Relaxed point defects in LiZnGeVN4 (I-4)

Each is one defect in a periodic cell, named by the atoms that it adds and removes. Nearby atoms may have rearranged, and its site needn't be the most stable one. Unless it was free, the lattice is the bulk crystal's, which may come from another functional.

Ge in place of one Zn atom (Ge11Li10N40V10Zn9, charge +2), relaxed in r2SCAN+rVV10:
80
Lattice="-4.5462 0 8.5439 -9.0924 4.5462 0 -6.8193 -6.8193 -4.2719" pbc="T T T"
N -12.702 -3.394 -3.224
N -14.711 -1.051 -3.146
Zn -11.39 -4.523 -2.151
Ge -6.82 -4.547 -2.136
Ge -13.651 -2.262 -2.106
Ge -9.071 -2.286 -2.103
Zn -11.338 -0.021 -2.147
N -7.871 -5.75 -1.129
N -5.765 -3.351 -1.124
N -10.255 -3.257 -1.061
N -12.472 -1.289 -1.056
N -3.417 -1.335 -1.056
N -10.268 1.301 -1.066
N -14.827 -3.233 -1.032
N -7.9 -1.314 -1.023
Li -9.118 -4.537 0.017
V -15.904 -2.273 0.022
V -11.36 -2.273 -0.008
V -6.822 -2.279 0.029
Li -13.602 -0.003 0.023
Li -9.094 0.016 0.002
Li -4.562 -0.006 -0.01
V -11.37 2.264 -0.007
V -6.83 2.284 0.003
N -10.388 -5.71 1.048
N -12.332 -3.379 1.039
N -14.943 -1.163 1.047
N -10.394 -1.173 1.043
N -3.24 1.192 1.024
N -10.39 3.386 1.037
N -7.784 -3.389 1.055
N -5.857 -1.192 1.063
N -12.33 1.173 1.061
N -7.787 1.176 1.058
Ge -11.369 -4.549 2.113
Zn -18.2 -2.274 2.139
Zn -13.619 -2.272 2.122
Zn -9.096 -2.26 2.138
Ge -11.358 -0.003 2.134
Ge -6.823 0.006 2.144
Ge -2.266 0.013 2.096
Zn -9.104 2.267 2.134
Zn -4.522 -2.269 2.171
Ge -15.897 0.003 2.158
N -12.538 -5.518 3.216
N -14.727 -3.579 3.213
N -10.199 -3.581 3.221
N -17.09 -0.966 3.225
N -12.527 -0.98 3.209
N -7.985 -0.974 3.222
N -3.398 -0.938 3.215
N -14.733 0.966 3.235
N -10.194 0.967 3.222
N -5.64 0.976 3.206
V -13.638 -4.554 4.244
V -9.093 -4.542 4.25
Li -15.906 -2.274 4.284
Li -6.806 -2.266 4.266
Li -11.359 -2.248 4.254
V -13.617 -0.014 4.277
V -9.095 -0.006 4.273
V -4.537 0.008 4.263
Li -11.36 2.271 4.266
Li -6.82 2.259 4.273
N -8.129 -3.467 5.301
N -14.566 -1.148 5.327
N -10.077 -1.115 5.327
N -5.507 -1.096 5.316
N -12.661 1.1 5.325
N -8.13 1.104 5.327
N -10.05 3.465 5.333
N -12.563 -3.498 5.393
Ge -9.102 -2.291 6.376
Zn -11.357 0.012 6.417
Zn -6.838 -0.028 6.398
Ge -13.64 2.271 6.399
Ge -9.098 2.263 6.411
N -10.259 1.313 7.504
N -12.475 3.246 7.484
Li -13.65 4.517 8.514

Ge in place of one Zn atom (Ge11Li10N40V10Zn9, charge +1, atomic moments summing to 0.9 μB), relaxed in r2SCAN+rVV10:
80
Lattice="-4.5462 0 8.5439 -9.0924 4.5462 0 -6.8193 -6.8193 -4.2719" pbc="T T T"
N -12.701 -3.396 -3.223
N -14.711 -1.055 -3.147
Zn -11.389 -4.521 -2.145
Ge -6.816 -4.546 -2.137
Ge -13.655 -2.26 -2.108
Ge -9.067 -2.286 -2.106
Zn -11.338 -0.022 -2.146
N -7.872 -5.75 -1.128
N -10.252 -3.253 -1.056
N -5.762 -3.345 -1.121
N -12.472 -1.29 -1.057
N -3.416 -1.331 -1.055
N -10.264 1.302 -1.061
N -14.825 -3.238 -1.04
N -7.902 -1.303 -1.034
Li -9.115 -4.535 0.02
V -15.906 -2.275 0.019
V -11.362 -2.274 -0.007
V -6.825 -2.273 0.025
Li -13.606 -0.007 0.021
Li -9.091 0.014 0.002
Li -4.563 -0.004 -0.007
V -11.373 2.264 -0.007
V -6.832 2.284 0.003
N -10.386 -5.714 1.045
N -12.335 -3.379 1.037
N -14.938 -1.168 1.047
N -10.389 -1.172 1.043
N -3.254 1.189 1.037
N -10.394 3.386 1.038
N -7.784 -3.385 1.057
N -5.845 -1.189 1.071
N -12.333 1.168 1.059
N -7.787 1.174 1.059
Ge -11.368 -4.549 2.114
Zn -18.196 -2.274 2.14
Zn -13.623 -2.274 2.124
Zn -9.094 -2.264 2.139
Ge -11.357 -0.006 2.132
Ge -6.817 0.003 2.142
Ge -2.271 0.018 2.097
Zn -9.104 2.269 2.134
Zn -4.523 -2.267 2.169
Ge -15.901 -0.002 2.153
N -12.539 -5.519 3.21
N -14.733 -3.571 3.209
N -10.203 -3.577 3.214
N -17.089 -0.973 3.218
N -12.523 -0.981 3.212
N -7.985 -0.971 3.223
N -3.396 -0.941 3.217
N -14.73 0.963 3.234
N -10.197 0.97 3.218
N -5.644 0.98 3.213
V -13.647 -4.557 4.247
V -9.09 -4.535 4.252
Li -15.909 -2.273 4.28
Li -11.356 -2.252 4.252
Li -6.806 -2.27 4.265
V -13.618 -0.016 4.275
V -9.097 -0.005 4.272
V -4.538 0.006 4.264
Li -11.36 2.27 4.266
Li -6.824 2.262 4.274
N -8.112 -3.466 5.313
N -14.569 -1.15 5.325
N -10.074 -1.116 5.326
N -5.509 -1.102 5.315
N -12.659 1.099 5.326
N -8.129 1.101 5.327
N -10.057 3.457 5.331
N -12.565 -3.5 5.393
Ge -9.097 -2.296 6.374
Zn -11.354 0.011 6.417
Zn -6.834 -0.024 6.4
Ge -13.64 2.27 6.398
Ge -9.096 2.27 6.41
N -10.26 1.315 7.504
N -12.479 3.248 7.487
Li -4.562 -0.023 8.513

Zn in place of one Li atom (Ge20Li19N80V20Zn21, charge +1), relaxed in r2SCAN+rVV10:
160
Lattice="9.0924 4.5462 -8.5439 -4.5462 9.0924 -8.5439 9.0924 4.5462 8.5439" pbc="T T T"
N 5.655 12.662 -13.849
Li 2.272 11.362 -12.806
Li 6.823 11.361 -12.801
N 0.966 10.196 -11.762
N 5.514 10.196 -11.759
N 3.576 12.532 -11.755
N 8.128 12.537 -11.762
Zn 2.272 9.093 -10.677
Zn 6.822 9.097 -10.678
Ge 4.547 11.364 -10.671
Ge 9.094 11.367 -10.676
Zn 6.822 13.638 -10.672
N 5.73 7.774 -9.595
N -1.179 10.4 -9.601
N 3.38 10.391 -9.593
N 7.929 10.394 -9.596
N 5.715 12.334 -9.593
N 10.261 12.339 -9.595
N 7.93 14.943 -9.594
V 11.368 15.913 -8.55
V 2.273 6.82 -8.543
V 6.82 6.816 -8.538
Li -0.003 9.096 -8.546
Li 4.55 9.088 -8.548
Li 9.089 9.09 -8.544
V 2.271 11.362 -8.545
V 6.822 11.364 -8.544
Li 9.097 13.643 -8.542
N 5.858 5.71 -7.493
N 10.367 5.685 -7.478
N -1.313 7.929 -7.494
N 3.246 7.924 -7.494
N 7.785 7.914 -7.488
N 1.301 10.256 -7.493
N 5.851 10.255 -7.495
N 10.392 10.258 -7.497
N 3.241 12.469 -7.496
N 7.794 12.472 -7.496
N 12.338 12.474 -7.497
N 10.41 14.823 -7.494
N 12.363 17.047 -7.478
Ge 6.813 4.557 -6.376
Zn 0.003 6.818 -6.406
Zn 4.542 6.821 -6.405
Zn 9.084 6.834 -6.365
Ge -2.267 9.083 -6.376
Ge 2.273 9.091 -6.412
Ge 6.817 9.095 -6.406
Ge 11.359 9.097 -6.411
Zn 0.004 11.363 -6.409
Zn 4.545 11.362 -6.415
Zn 9.092 11.365 -6.41
Ge 6.822 13.64 -6.417
Ge 11.372 13.635 -6.411
Zn 13.646 15.897 -6.364
N 5.654 3.568 -5.321
N -1.109 5.521 -5.324
N 3.442 5.515 -5.325
N 7.983 5.523 -5.305
N 1.104 8.124 -5.326
N 5.655 8.118 -5.324
N 10.204 8.124 -5.318
N -1.109 10.072 -5.322
N 3.444 10.056 -5.327
N 7.989 10.059 -5.326
N 12.529 10.062 -5.331
N 5.652 12.669 -5.333
N 10.202 12.67 -5.33
N 7.989 14.607 -5.33
N 12.526 14.607 -5.318
V 4.542 4.545 -4.27
V 9.092 4.546 -4.256
V -0.002 4.55 -4.275
Li 2.272 6.819 -4.273
Li 6.814 6.824 -4.257
Li 11.365 6.823 -4.262
V 0.003 9.094 -4.27
V 4.547 9.089 -4.275
V 9.092 9.096 -4.266
V 13.635 9.093 -4.279
Li 2.268 11.361 -4.289
Li 6.822 11.366 -4.284
Li 11.365 11.366 -4.273
V 9.095 13.639 -4.279
V 13.638 13.636 -4.266
N -0.98 3.438 -3.224
N 3.571 3.438 -3.221
N 5.51 5.649 -3.218
N 0.968 5.651 -3.219
N 10.062 5.653 -3.212
N 3.577 7.988 -3.219
N 8.124 7.99 -3.215
N 12.672 7.99 -3.219
N 0.974 10.202 -3.222
N 5.525 10.201 -3.224
N 10.061 10.202 -3.214
N 14.607 10.204 -3.226
N 3.569 12.53 -3.24
N 8.124 12.527 -3.226
N 12.669 12.53 -3.214
Ge 0.009 2.28 -2.17
Zn 15.897 9.085 -2.178
Ge 4.536 11.36 -2.17
Zn 6.833 13.647 -2.179
Ge 4.549 2.276 -2.139
Zn 2.274 4.55 -2.139
Zn 6.816 4.547 -2.129
Ge 4.544 6.819 -2.132
Ge 9.092 6.822 -2.128
Ge 13.636 6.817 -2.139
Zn 2.271 9.089 -2.139
Zn 6.816 9.088 -2.135
Zn 11.366 9.092 -2.134
Ge 9.096 11.373 -2.134
Ge 13.635 11.359 -2.134
N 1.163 3.234 -1.052
N 3.377 5.846 -1.051
N 5.71 7.791 -1.052
N 14.817 7.785 -1.057
N 3.382 10.406 -1.052
N 7.909 10.411 -1.051
N 17.046 10.368 -1.067
N 5.684 12.364 -1.067
N 5.709 3.242 -1.05
N 7.923 5.851 -1.049
N 10.259 7.794 -1.049
N 12.473 10.392 -1.048
N 10.257 12.339 -1.048
Zn 0 0 -0.001
V 2.269 2.272 -0.007
Li 4.541 4.542 0.002
Li 9.092 4.546 -0.001
V 2.273 6.819 -0.002
V 6.816 6.821 0
V 11.367 6.823 -0.001
Li 4.549 9.095 0
Li 9.088 9.097 -0.004
Li 13.641 9.089 -0.002
V 6.817 11.369 0.005
N 3.227 3.363 1.05
N 5.844 5.713 1.048
N 10.397 5.716 1.048
N 7.787 7.93 1.048
N 10.392 10.261 1.049
N 12.337 7.929 1.051
N 5.853 10.272 1.056
Ge 6.816 4.546 2.126
Zn 4.546 6.82 2.134
Zn 9.093 6.823 2.128
Zn 13.633 6.822 2.135
Ge 6.821 9.09 2.137
Ge 11.365 9.095 2.132
N 5.649 3.578 3.214
N 7.985 5.516 3.21
N 5.649 8.126 3.217
N 10.194 8.128 3.217
V 9.092 4.546 4.254
Li 6.815 6.819 4.26
Li 11.37 6.824 4.255
N 10.069 5.655 5.304

Ge in place of one V atom (Ge21Li20N80V19Zn20, charge -1), relaxed in r2SCAN+rVV10:
160
Lattice="9.0924 4.5462 -8.5439 -4.5462 9.0924 -8.5439 9.0924 4.5462 8.5439" pbc="T T T"
N 5.675 12.619 -13.882
Li 2.276 11.375 -12.809
Li 6.815 11.371 -12.821
N 0.967 10.198 -11.763
N 5.508 10.198 -11.76
N 8.125 12.536 -11.761
N 3.525 12.511 -11.75
Zn 2.277 9.098 -10.679
Zn 6.815 9.099 -10.683
Ge 4.523 11.389 -10.696
Ge 9.092 11.368 -10.68
Zn 6.814 13.654 -10.68
N 5.711 7.794 -9.6
N -1.166 10.39 -9.595
N 3.376 10.398 -9.589
N 7.93 10.394 -9.599
N 5.719 12.323 -9.593
N 10.261 12.337 -9.595
N 7.941 14.947 -9.579
Li 9.093 4.547 -8.533
V 2.274 6.821 -8.544
V 6.818 6.823 -8.547
Li -0.002 9.091 -8.541
Li 4.545 9.096 -8.548
Li 9.096 9.096 -8.548
V 2.271 11.365 -8.541
V 6.819 11.364 -8.546
Li 9.095 13.636 -8.54
V 11.364 15.913 -8.542
N 5.851 5.718 -7.499
N 10.409 5.72 -7.495
N -1.303 7.923 -7.498
N 3.245 7.926 -7.493
N 7.785 7.942 -7.509
N 1.3 10.257 -7.488
N 5.843 10.26 -7.493
N 10.396 10.261 -7.492
N 3.247 12.476 -7.493
N 7.792 12.472 -7.49
N 12.337 12.472 -7.492
N 10.393 14.802 -7.489
N 12.323 17.013 -7.495
Ge 6.843 4.571 -6.392
Zn -0.004 6.823 -6.408
Zn 4.551 6.818 -6.408
Zn 9.078 6.814 -6.408
Ge -2.295 9.069 -6.392
Ge 2.272 9.092 -6.409
Ge 6.819 9.096 -6.413
Ge 11.365 9.093 -6.407
Zn -0.005 11.361 -6.404
Zn 4.545 11.367 -6.409
Zn 9.09 11.364 -6.405
Ge 6.821 13.639 -6.412
Ge 11.368 13.641 -6.407
Zn 13.655 15.917 -6.406
N 5.652 3.586 -5.328
N -1.103 5.513 -5.324
N 3.438 5.521 -5.323
N 7.965 5.568 -5.338
N 1.109 8.12 -5.323
N 5.651 8.128 -5.324
N 10.197 8.126 -5.327
N -1.104 10.054 -5.328
N 3.438 10.064 -5.324
N 7.983 10.063 -5.324
N 12.533 10.065 -5.323
N 5.654 12.671 -5.323
N 10.2 12.668 -5.323
N 7.986 14.609 -5.324
N 12.536 14.606 -5.328
V 0.002 4.546 -4.272
V 4.549 4.546 -4.273
Ge 9.093 4.547 -4.272
Li 2.273 6.82 -4.272
Li 6.823 6.814 -4.279
Li 11.362 6.814 -4.267
V -0.001 9.095 -4.273
V 4.546 9.094 -4.272
V 9.092 9.091 -4.272
V 13.64 9.095 -4.271
Li 2.272 11.367 -4.272
Li 6.819 11.365 -4.272
Li 11.366 11.366 -4.273
V 9.092 13.638 -4.272
V 13.64 13.641 -4.272
N -0.968 3.441 -3.219
N 3.577 3.437 -3.22
N 0.972 5.654 -3.22
N 5.514 5.651 -3.217
N 10.114 5.675 -3.206
N 3.576 7.987 -3.22
N 8.132 7.989 -3.216
N 12.673 7.989 -3.219
N 0.97 10.204 -3.219
N 5.516 10.2 -3.22
N 10.067 10.202 -3.221
N 14.61 10.202 -3.219
N 3.578 12.532 -3.22
N 8.123 12.531 -3.22
N 12.666 12.531 -3.22
Ge 9.117 6.798 -2.152
Ge 0.001 2.276 -2.131
Ge 4.545 2.273 -2.131
Zn 2.276 4.545 -2.137
Zn 6.826 4.532 -2.135
Ge 4.548 6.819 -2.136
Ge 13.642 6.822 -2.131
Zn 2.272 9.096 -2.138
Zn 6.826 9.088 -2.139
Zn 11.363 9.089 -2.135
Zn 15.913 9.095 -2.132
Ge 4.547 11.366 -2.131
Ge 9.096 11.365 -2.135
Ge 13.637 11.369 -2.135
Zn 6.82 13.638 -2.133
N 1.169 3.246 -1.053
N 3.38 5.85 -1.051
N 5.71 7.793 -1.055
N 14.806 7.797 -1.051
N 3.38 10.394 -1.054
N 7.93 10.393 -1.056
N 12.472 10.395 -1.051
N 17.022 10.394 -1.051
N 5.711 12.339 -1.051
N 10.261 12.338 -1.051
N 5.699 3.239 -1.035
N 7.922 5.863 -1.049
N 10.264 7.789 -1.045
V 2.277 2.274 0.002
Li 9.093 4.547 -0.012
Li 4.544 4.55 0.004
V 2.274 6.82 0
V 6.821 6.823 -0.003
V 11.369 6.822 0.002
Li 4.544 9.091 -0.005
Li 9.095 9.09 -0.004
Li 13.642 9.095 0.003
V 6.822 11.364 -0.003
N 5.855 10.245 1.035
N 3.247 3.385 1.055
N 5.848 5.715 1.054
N 10.393 5.711 1.051
N 7.797 7.926 1.051
N 12.34 7.93 1.056
N 10.395 10.262 1.051
Ge 6.819 4.548 2.131
Zn 4.55 6.823 2.139
Zn 9.094 6.819 2.135
Zn 13.645 6.825 2.14
Ge 6.822 9.091 2.131
Ge 11.368 9.096 2.135
N 5.654 3.578 3.22
N 7.986 5.516 3.221
N 5.658 8.123 3.22
N 10.202 8.123 3.22
V 9.093 4.547 4.272
Li 6.821 6.821 4.272
Li 11.367 6.819 4.272
N 10.062 5.655 5.324

Zn in place of one Ge atom (Ge19Li20N80V20Zn21, charge -2), relaxed in r2SCAN+rVV10:
160
Lattice="9.0924 4.5462 -8.5439 -4.5462 9.0924 -8.5439 9.0924 4.5462 8.5439" pbc="T T T"
N 5.647 12.637 -13.903
Li 2.278 11.366 -12.806
Li 6.812 11.369 -12.82
V 4.551 13.631 -12.81
N 0.971 10.195 -11.759
N 5.514 10.203 -11.754
N 8.135 12.521 -11.77
N 3.563 12.51 -11.742
Zn 2.274 9.093 -10.669
Zn 6.823 9.099 -10.679
Ge -0.001 11.362 -10.675
Ge 4.539 11.375 -10.666
Ge 9.099 11.363 -10.678
Zn 6.816 13.65 -10.688
Ge 9.084 15.904 -10.69
N 5.718 7.798 -9.594
N -1.168 10.389 -9.594
N 3.379 10.39 -9.578
N 7.935 10.394 -9.595
N 5.718 12.336 -9.586
N 10.266 12.337 -9.598
N 7.949 14.928 -9.615
Li 9.093 13.644 -8.553
Li 9.091 4.546 -8.539
V 2.28 6.822 -8.536
V 6.822 6.823 -8.541
Li -0.003 9.093 -8.538
Li 4.551 9.093 -8.539
Li 9.095 9.094 -8.538
V 2.269 11.364 -8.536
V 6.823 11.369 -8.544
V 11.359 15.914 -8.546
N 5.852 5.714 -7.495
N 10.402 5.709 -7.494
N -1.298 7.922 -7.497
N 3.252 7.93 -7.486
N 7.785 7.932 -7.495
N 1.296 10.256 -7.486
N 5.846 10.264 -7.497
N 10.408 10.26 -7.499
N 3.238 12.468 -7.485
N 7.79 12.483 -7.499
N 12.339 12.476 -7.49
N 10.394 14.804 -7.49
N 12.325 17.019 -7.499
Ge 6.833 4.559 -6.394
Zn -0.002 6.814 -6.408
Zn 4.553 6.818 -6.402
Zn 9.093 6.82 -6.389
Ge -2.28 9.076 -6.398
Ge 2.275 9.093 -6.408
Ge 6.828 9.111 -6.399
Ge 11.354 9.083 -6.395
Zn 4.55 11.372 -6.409
Zn 9.097 11.371 -6.418
Ge 11.367 13.64 -6.409
Ge 6.81 13.652 -6.421
Zn 9.097 15.91 -6.393
Zn 13.635 15.908 -6.418
N 7.994 10.096 -5.36
N 5.664 3.578 -5.315
N -1.106 5.514 -5.318
N 3.444 5.52 -5.317
N 7.98 5.542 -5.328
N 1.112 8.116 -5.329
N 5.65 8.131 -5.329
N 10.207 8.099 -5.329
N -1.101 10.055 -5.329
N 3.436 10.07 -5.328
N 12.523 10.062 -5.315
N 5.654 12.672 -5.319
N 10.203 12.669 -5.325
N 7.986 14.597 -5.315
N 12.53 14.61 -5.324
V 0.004 4.546 -4.272
V 4.55 4.544 -4.27
Li 2.274 6.816 -4.275
Li 6.847 6.835 -4.264
Li 11.339 6.805 -4.265
V 0.003 9.087 -4.278
V 4.545 9.099 -4.278
V 9.089 9.101 -4.267
V 13.637 9.096 -4.27
Li 2.274 11.37 -4.276
Li 6.828 11.363 -4.277
Li 11.361 11.367 -4.262
V 9.092 13.632 -4.269
V 13.64 13.646 -4.269
N 10.102 5.558 -3.302
N 8.085 8.081 -3.302
N -0.97 3.438 -3.218
N 3.577 3.432 -3.218
N 5.517 5.65 -3.228
N 0.978 5.65 -3.218
N 3.572 7.989 -3.236
N 12.67 7.991 -3.228
N 0.976 10.198 -3.236
N 5.506 10.212 -3.227
N 10.076 10.222 -3.199
N 14.61 10.208 -3.218
N 3.57 12.536 -3.218
N 8.127 12.529 -3.21
N 12.67 12.538 -3.215
Ge 0.002 2.274 -2.133
Zn 2.281 4.545 -2.135
Zn 6.832 4.552 -2.126
Ge 4.557 6.829 -2.147
Zn 9.093 6.82 -2.136
Zn 2.274 9.093 -2.145
Zn 6.825 9.082 -2.145
Zn 11.355 9.089 -2.127
Zn 15.906 9.096 -2.135
Ge 4.542 11.37 -2.135
Ge 9.102 11.358 -2.122
Ge 13.642 11.372 -2.131
Zn 6.818 13.633 -2.135
N 1.167 3.246 -1.05
N 3.385 5.853 -1.06
N 5.693 7.804 -1.071
N 14.802 7.787 -1.06
N 3.375 10.396 -1.054
N 17.021 10.394 -1.05
N 5.706 12.338 -1.051
N 5.704 3.234 -1.042
N 7.833 5.811 -0.968
N 10.354 7.829 -0.969
N 7.923 10.396 -1.043
N 12.484 10.406 -1.042
N 10.262 12.343 -1.034
V 2.273 2.27 0.003
Li 4.55 4.555 0.006
Li 9.079 4.575 -0.008
V 2.282 6.819 -0.002
V 6.813 6.815 -0.004
V 11.374 6.825 -0.005
Li 4.547 9.088 -0.009
Li 9.105 9.066 -0.009
Li 13.636 9.085 0.006
V 6.818 11.363 -0.001
N 3.242 3.38 1.049
N 5.85 10.25 1.045
N 5.818 5.72 1.089
N 10.371 5.707 1.059
N 7.815 7.934 1.059
N 12.368 7.92 1.089
N 10.403 10.265 1.059
Zn 4.541 2.276 2.142
Ge 6.804 4.554 2.127
Zn 9.093 6.82 2.122
Ge 6.831 9.082 2.123
Ge 11.383 9.087 2.127
Zn 4.543 6.823 2.151
N 5.65 3.574 3.226
N 7.982 5.51 3.225
N 5.654 8.135 3.229
N 10.205 8.13 3.225
V 9.09 4.548 4.271
Li 6.819 6.822 4.269
Li 11.367 6.818 4.268
N 10.065 5.656 5.326

Li in place of one Zn atom (Ge20Li21N80V20Zn19, charge -1), relaxed in r2SCAN+rVV10:
160
Lattice="9.0924 4.5462 -8.5439 -4.5462 9.0924 -8.5439 9.0924 4.5462 8.5439" pbc="T T T"
N 5.658 12.663 -13.881
Li 2.27 11.368 -12.818
Li 6.818 11.369 -12.821
N 0.969 10.199 -11.766
N 5.518 10.2 -11.764
N 3.569 12.523 -11.762
N 8.123 12.53 -11.762
Zn 2.274 9.093 -10.681
Zn 6.818 9.09 -10.67
Ge 4.544 11.371 -10.683
Ge 9.092 11.364 -10.675
Zn 6.816 13.642 -10.686
N 5.705 7.798 -9.597
N -1.156 10.387 -9.597
N 3.38 10.397 -9.594
N 7.929 10.394 -9.59
N 5.715 12.337 -9.597
N 10.261 12.336 -9.596
N 7.928 14.943 -9.596
Li 9.097 4.567 -8.529
V 2.276 6.818 -8.545
V 6.821 6.822 -8.532
Li -0.002 9.089 -8.542
Li 4.55 9.096 -8.542
Li 9.089 9.071 -8.528
V 2.273 11.367 -8.545
V 6.818 11.368 -8.545
Li 9.093 13.639 -8.547
V 11.364 15.913 -8.544
N 5.843 5.71 -7.479
N -1.296 7.912 -7.491
N 3.247 7.925 -7.492
N 7.754 7.936 -7.525
N 1.302 10.26 -7.491
N 5.844 10.274 -7.491
N 10.405 10.261 -7.494
N 3.244 12.475 -7.494
N 7.791 12.477 -7.495
N 12.34 12.475 -7.493
N 10.394 14.803 -7.493
N 12.328 17.017 -7.494
Ge 6.825 4.555 -6.397
Zn 0.004 6.817 -6.404
Zn 4.552 6.819 -6.402
Li 9.095 6.819 -6.406
Ge -2.278 9.096 -6.42
Ge 2.275 9.093 -6.411
Ge 6.826 9.09 -6.42
Ge 11.362 9.085 -6.398
Zn 4.544 11.369 -6.405
Zn 9.093 11.361 -6.411
Ge 6.82 13.639 -6.41
Ge 11.367 13.64 -6.409
Zn 13.64 15.917 -6.41
N 5.641 3.572 -5.326
N -1.105 5.514 -5.322
N 3.435 5.517 -5.322
N 7.978 5.48 -5.292
N 1.112 8.121 -5.324
N 5.653 8.132 -5.322
N 10.209 8.159 -5.292
N -1.104 10.054 -5.322
N 3.437 10.064 -5.324
N 7.982 10.069 -5.337
N 12.547 10.068 -5.326
N 5.653 12.671 -5.323
N 10.2 12.668 -5.326
N 7.984 14.608 -5.323
N 12.534 14.61 -5.325
V 0.001 4.544 -4.269
V 4.545 4.544 -4.272
V 9.091 4.547 -4.283
Li 2.274 6.819 -4.269
Li 6.84 6.817 -4.287
Li 11.345 6.822 -4.287
V 0.001 9.09 -4.272
V 4.548 9.095 -4.272
V 9.096 9.092 -4.284
V 13.642 9.095 -4.272
Li 2.274 11.366 -4.27
Li 6.822 11.363 -4.277
Li 11.37 11.363 -4.275
V 9.092 13.637 -4.272
V 13.641 13.64 -4.271
N -0.967 3.441 -3.218
N 3.577 3.44 -3.218
N 0.97 5.654 -3.219
N 5.518 5.655 -3.225
N 10.066 5.653 -3.217
N 3.578 7.986 -3.218
N 8.121 7.987 -3.217
N 12.668 7.984 -3.225
N 0.97 10.199 -3.219
N 5.517 10.202 -3.218
N 10.071 10.209 -3.219
N 14.61 10.199 -3.218
N 3.578 12.531 -3.219
N 8.123 12.531 -3.22
N 12.672 12.533 -3.222
Ge 0.001 2.273 -2.121
Ge 4.542 2.27 -2.13
Zn 2.271 4.541 -2.13
Zn 6.823 4.544 -2.147
Ge 4.549 6.817 -2.137
Ge 9.093 6.82 -2.149
Ge 13.638 6.823 -2.138
Zn 2.274 9.093 -2.136
Zn 6.825 9.09 -2.142
Zn 11.363 9.095 -2.147
Zn 15.916 9.098 -2.13
Ge 4.549 11.368 -2.131
Ge 9.097 11.361 -2.139
Ge 13.645 11.369 -2.13
Zn 6.823 13.641 -2.126
N 1.169 3.246 -1.054
N 5.714 3.245 -1.051
N 3.383 5.848 -1.052
N 7.926 5.851 -1.054
N 5.714 7.789 -1.052
N 10.261 7.788 -1.054
N 14.804 7.792 -1.052
N 3.38 10.396 -1.052
N 7.926 10.395 -1.053
N 12.473 10.394 -1.051
N 17.019 10.393 -1.054
N 5.712 12.338 -1.046
N 10.262 12.335 -1.05
V 2.273 2.271 0.012
Li 4.544 4.544 0.004
Li 9.092 4.547 -0.005
V 2.277 6.819 0
V 6.823 6.82 -0.003
V 11.364 6.82 -0.003
Li 4.547 9.093 -0.003
Li 9.094 9.092 -0.005
Li 13.643 9.095 0.004
V 6.822 11.364 -0.001
N 1.34 1.158 1.021
N 5.851 5.714 1.05
N 12.335 7.925 1.05
N 5.849 10.255 1.05
N 10.396 10.257 1.05
N 3.251 3.383 1.065
N 10.394 5.713 1.05
N 7.793 7.927 1.05
Zn 4.542 2.273 2.141
Ge 6.82 4.547 2.134
Zn 4.55 6.822 2.135
Zn 9.093 6.819 2.138
Zn 13.636 6.817 2.135
Ge 6.821 9.094 2.134
Ge 11.367 9.093 2.134
N 5.659 3.576 3.221
N 7.985 5.518 3.22
N 5.657 8.123 3.221
N 10.202 8.121 3.22
V 9.093 4.549 4.274
Li 6.821 6.821 4.276
Li 11.365 6.818 4.276
N 10.061 5.652 5.326
